Relaxed surfaces of MnVO4 (Imma)

Miller indices refer to the conventional cell with roughly a = 5.9 Å, b = 6.3 Å, c = 7.2 Å. A slab's termination, or an adsorbate's site, needn't be the most stable one. Unless it was free, the lattice is the bulk crystal's, which may come from another functional.

A (001) slab with H2O added as an adsorbate (2 H, 12 Mn, 49 O and 12 V atoms), relaxed in r2SCAN with the first 48 atoms held:
75
Lattice="5.7487 0 0 0 12.412 0 0 0 24.0726" pbc="T T F"
O 1.503 4.655 6.034
O 4.246 4.655 6.034
O 1.503 10.861 6.034
O 4.246 10.861 6.034
V 2.874 4.656 6.952
V 2.874 10.862 6.952
O 0 0.333 7.207
O 0 2.773 7.209
O 0 6.539 7.207
O 0 8.979 7.209
O 2.874 0.335 7.319
O 2.874 2.771 7.32
O 2.874 6.541 7.319
O 2.874 8.977 7.32
Mn 1.439 1.553 7.398
Mn 4.309 1.553 7.398
Mn 1.439 7.759 7.398
Mn 4.309 7.759 7.398
V 0 4.656 7.551
V 0 10.862 7.551
O 1.34 4.657 8.578
O 4.409 4.657 8.578
O 1.34 10.863 8.578
O 4.409 10.863 8.578
O 1.356 1.551 9.512
O 4.392 1.551 9.512
O 1.356 7.757 9.512
O 4.392 7.757 9.512
V 0 1.552 10.524
V 0 7.758 10.524
O 2.874 3.407 10.715
O 2.874 5.903 10.717
O 2.874 9.613 10.715
O 2.874 12.109 10.717
Mn 1.437 4.655 10.786
Mn 4.312 4.655 10.786
Mn 1.437 10.861 10.786
Mn 4.312 10.861 10.786
O 0 3.407 10.855
O 0 5.903 10.858
O 0 9.613 10.855
O 0 12.109 10.858
V 2.874 1.552 11.049
V 2.874 7.758 11.049
O 1.518 1.553 12.06
O 4.231 1.553 12.06
O 1.518 7.759 12.06
O 4.231 7.759 12.06
O 1.532 4.672 12.994
O 4.213 4.671 12.999
O 1.532 10.839 12.993
O 4.213 10.84 12.999
V 2.87 4.652 14.016
V 2.87 10.861 14.016
Mn 1.428 1.551 14.129
O 0.007 0.319 14.202
Mn 4.318 1.55 14.249
O 0.007 2.783 14.204
Mn 1.432 7.757 14.183
Mn 4.31 7.757 14.178
O 2.856 0.323 14.345
O 2.856 2.778 14.348
O 5.745 6.536 14.276
O 5.745 8.978 14.277
O 2.873 6.536 14.384
O 2.873 8.977 14.386
V 5.747 4.643 14.624
V 5.748 10.87 14.623
O 1.368 4.641 15.547
O 1.368 10.873 15.546
O 4.378 4.613 15.556
O 4.378 10.901 15.555
O 4.442 1.547 16.509
H 3.98 0.772 16.849
H 3.986 2.326 16.849

A (001) slab with NH3 added as an adsorbate (3 H, 12 Mn, 1 N, 48 O and 12 V atoms), relaxed in r2SCAN with the first 48 atoms held:
76
Lattice="5.7487 0 0 0 12.412 0 0 0 24.0726" pbc="T T F"
O 1.503 4.655 6.034
O 4.246 4.655 6.034
O 1.503 10.861 6.034
O 4.246 10.861 6.034
V 2.874 4.656 6.952
V 2.874 10.862 6.952
O 0 0.333 7.207
O 0 2.773 7.209
O 0 6.539 7.207
O 0 8.979 7.209
O 2.874 0.335 7.319
O 2.874 2.771 7.32
O 2.874 6.541 7.319
O 2.874 8.977 7.32
Mn 1.439 1.553 7.398
Mn 4.309 1.553 7.398
Mn 1.439 7.759 7.398
Mn 4.309 7.759 7.398
V 0 4.656 7.551
V 0 10.862 7.551
O 1.34 4.657 8.578
O 4.409 4.657 8.578
O 1.34 10.863 8.578
O 4.409 10.863 8.578
O 1.356 1.551 9.512
O 4.392 1.551 9.512
O 1.356 7.757 9.512
O 4.392 7.757 9.512
V 0 1.552 10.524
V 0 7.758 10.524
O 2.874 3.407 10.715
O 2.874 5.903 10.717
O 2.874 9.613 10.715
O 2.874 12.109 10.717
Mn 1.437 4.655 10.786
Mn 4.312 4.655 10.786
Mn 1.437 10.861 10.786
Mn 4.312 10.861 10.786
O 0 3.407 10.855
O 0 5.903 10.858
O 0 9.613 10.855
O 0 12.109 10.858
V 2.874 1.552 11.049
V 2.874 7.758 11.049
O 1.518 1.553 12.06
O 4.231 1.553 12.06
O 1.518 7.759 12.06
O 4.231 7.759 12.06
O 1.517 4.671 13.033
O 4.203 4.67 12.966
O 1.515 10.84 13.038
O 4.2 10.841 12.964
V 2.901 4.649 14.016
V 2.903 10.864 14.017
Mn 1.44 1.551 14.105
O 0.021 0.321 14.225
O 0.02 2.781 14.224
Mn 1.446 7.757 14.179
Mn 4.32 7.757 14.182
O 2.861 0.322 14.345
Mn 4.327 1.551 14.303
O 2.861 2.78 14.346
O 0.009 6.537 14.279
O 0.009 8.976 14.281
O 2.884 6.536 14.385
O 2.884 8.977 14.388
V 0.034 4.647 14.627
V 0.036 10.866 14.629
O 4.372 4.62 15.521
O 4.37 10.894 15.519
O 1.358 4.641 15.596
O 1.355 10.874 15.602
N 4.349 1.558 16.549
H 3.838 0.744 16.874
H 3.884 2.403 16.864
H 5.267 1.534 16.976

A (001) slab (12 Mn, 48 O and 12 V atoms), relaxed in r2SCAN with the first 48 atoms held:
72
Lattice="5.7487 0 0 0 12.412 0 0 0 24.0726" pbc="T T F"
O 1.503 4.655 6.034
O 4.246 4.655 6.034
O 1.503 10.861 6.034
O 4.246 10.861 6.034
V 2.874 4.656 6.952
V 2.874 10.862 6.952
O 0 0.333 7.207
O 0 2.773 7.209
O 0 6.539 7.207
O 0 8.979 7.209
O 2.874 0.335 7.319
O 2.874 2.771 7.32
O 2.874 6.541 7.319
O 2.874 8.977 7.32
Mn 1.439 1.553 7.398
Mn 4.309 1.553 7.398
Mn 1.439 7.759 7.398
Mn 4.309 7.759 7.398
V 0 4.656 7.551
V 0 10.862 7.551
O 1.34 4.657 8.578
O 4.409 4.657 8.578
O 1.34 10.863 8.578
O 4.409 10.863 8.578
O 1.356 1.551 9.512
O 4.392 1.551 9.512
O 1.356 7.757 9.512
O 4.392 7.757 9.512
V 0 1.552 10.524
V 0 7.758 10.524
O 2.874 3.407 10.715
O 2.874 5.903 10.717
O 2.874 9.613 10.715
O 2.874 12.109 10.717
Mn 1.437 4.655 10.786
Mn 4.312 4.655 10.786
Mn 1.437 10.861 10.786
Mn 4.312 10.861 10.786
O 0 3.407 10.855
O 0 5.903 10.858
O 0 9.613 10.855
O 0 12.109 10.858
V 2.874 1.552 11.049
V 2.874 7.758 11.049
O 1.518 1.553 12.06
O 4.231 1.553 12.06
O 1.518 7.759 12.06
O 4.231 7.759 12.06
O 1.529 4.653 13.014
O 4.209 4.653 12.975
O 1.528 10.859 13.016
O 4.208 10.858 12.973
V 2.893 4.653 14.022
V 2.894 10.861 14.022
Mn 1.443 1.551 14.173
Mn 4.322 1.551 14.176
Mn 1.443 7.757 14.173
Mn 4.321 7.757 14.177
O 0.008 0.333 14.254
O 0.008 2.769 14.254
O 0.008 6.539 14.254
O 0.009 8.975 14.255
O 2.882 0.331 14.363
O 2.882 2.771 14.365
O 2.882 6.537 14.364
O 2.882 8.977 14.366
V 0.021 4.655 14.622
V 0.022 10.86 14.622
O 4.375 4.654 15.519
O 4.374 10.861 15.518
O 1.369 4.654 15.561
O 1.368 10.861 15.563
